Relaxed structures: P4/mmm FePt(001) on Fm-3m NaCl(100)

2 cells of FePt(001) on 1 of NaCl(100), with [1-10] along [011]; the film is strained by +1.8% and +1.8% in the plane and −2.0% along its normal. The learned potential PET-MAD placed the film on the substrate, for up to three pairs of terminations. DFT then relaxed up to 6 Å on each side of the interface, with the rest of the substrate held and the rest of the film rigid, and the same atoms of each slab alone.

The interface (7 Cl, 8 Fe, 7 Na and 8 Pt atoms), relaxed in r2SCAN+rVV10:
30
Lattice="3.9255 0 0 0 3.9255 0 0 0 46.08" pbc="T T F"
Cl 1.966 1.96 7.051
Na 0.003 3.925 7.157
Na 1.974 1.968 9.864
Cl 0.003 3.925 9.896
Na 0 0 12.663
Cl 1.963 1.963 12.663
Cl 0 0 15.439
Na 1.963 1.963 15.439
Na 0 0 18.214
Cl 1.963 1.963 18.214
Cl 0.004 0.006 21
Na 1.968 1.969 21.007
Na 0.011 0.013 23.77
Cl 1.969 1.973 23.82
Fe 2.977 0.874 26.834
Fe 0.886 2.966 26.832
Pt 0.955 0.943 28.595
Pt 2.908 2.896 28.593
Fe 2.913 0.938 30.44
Fe 0.95 2.901 30.44
Pt 0.95 0.939 32.264
Pt 2.913 2.901 32.264
Fe 2.913 0.939 34.082
Fe 0.95 2.901 34.082
Pt 0.95 0.939 35.901
Pt 2.913 2.901 35.901
Fe 2.913 0.939 37.719
Fe 0.95 2.901 37.719
Pt 0.95 0.939 39.537
Pt 2.913 2.901 39.537

The strained slab of P4/mmm FePt(001) alone (8 Fe and 8 Pt atoms), relaxed in r2SCAN+rVV10:
16
Lattice="3.9255 0 0 0 3.9255 0 0 0 25.92" pbc="T T F"
Fe 2.933 0.954 6.609
Fe 0.97 2.916 6.609
Pt 0.97 0.954 8.395
Pt 2.933 2.917 8.395
Fe 2.933 0.954 10.228
Fe 0.97 2.917 10.228
Pt 0.97 0.954 12.051
Pt 2.933 2.917 12.051
Fe 2.933 0.954 13.869
Fe 0.97 2.917 13.869
Pt 0.97 0.954 15.687
Pt 2.933 2.917 15.687
Fe 2.933 0.954 17.506
Fe 0.97 2.917 17.506
Pt 0.97 0.954 19.324
Pt 2.933 2.917 19.324

The interface (7 Cl, 8 Fe, 7 Na and 8 Pt atoms), relaxed in r2SCAN+rVV10:
30
Lattice="3.9255 0 0 0 3.9255 0 0 0 46.08" pbc="T T F"
Cl 1.966 1.96 6.889
Na 0.003 3.925 6.995
Na 1.974 1.968 9.703
Cl 0.003 3.925 9.734
Na 0 0 12.501
Cl 1.963 1.963 12.501
Cl 0 0 15.277
Na 1.963 1.963 15.277
Na 0 0 18.052
Cl 1.963 1.963 18.052
Cl 3.919 0.002 20.829
Na 1.956 1.963 20.832
Na 3.906 0.007 23.595
Cl 1.947 1.969 23.627
Pt 1.96 1.963 26.543
Pt 3.922 0 26.596
Fe 3.923 1.963 28.256
Fe 1.96 3.925 28.256
Pt 1.959 1.963 30.112
Pt 3.923 3.925 30.109
Fe 1.96 0 31.92
Fe 3.922 1.963 31.92
Pt 3.922 0 33.738
Pt 1.96 1.963 33.738
Fe 1.96 0 35.556
Fe 3.922 1.963 35.556
Pt 3.922 0 37.374
Pt 1.96 1.963 37.374
Fe 1.96 0 39.193
Fe 3.922 1.963 39.193

The strained slab of P4/mmm FePt(001) alone (8 Fe and 8 Pt atoms), relaxed in r2SCAN+rVV10:
16
Lattice="3.9255 0 0 0 3.9255 0 0 0 25.92" pbc="T T F"
Pt 3.92 0 6.689
Pt 1.957 1.963 6.689
Fe 1.957 0 8.379
Fe 3.92 1.963 8.379
Pt 3.92 0 10.24
Pt 1.957 1.963 10.24
Fe 1.957 0 12.051
Fe 3.92 1.963 12.051
Pt 3.92 0 13.869
Pt 1.957 1.963 13.869
Fe 1.957 0 15.687
Fe 3.92 1.963 15.687
Pt 3.92 0 17.506
Pt 1.957 1.963 17.506
Fe 1.957 0 19.324
Fe 3.92 1.963 19.324
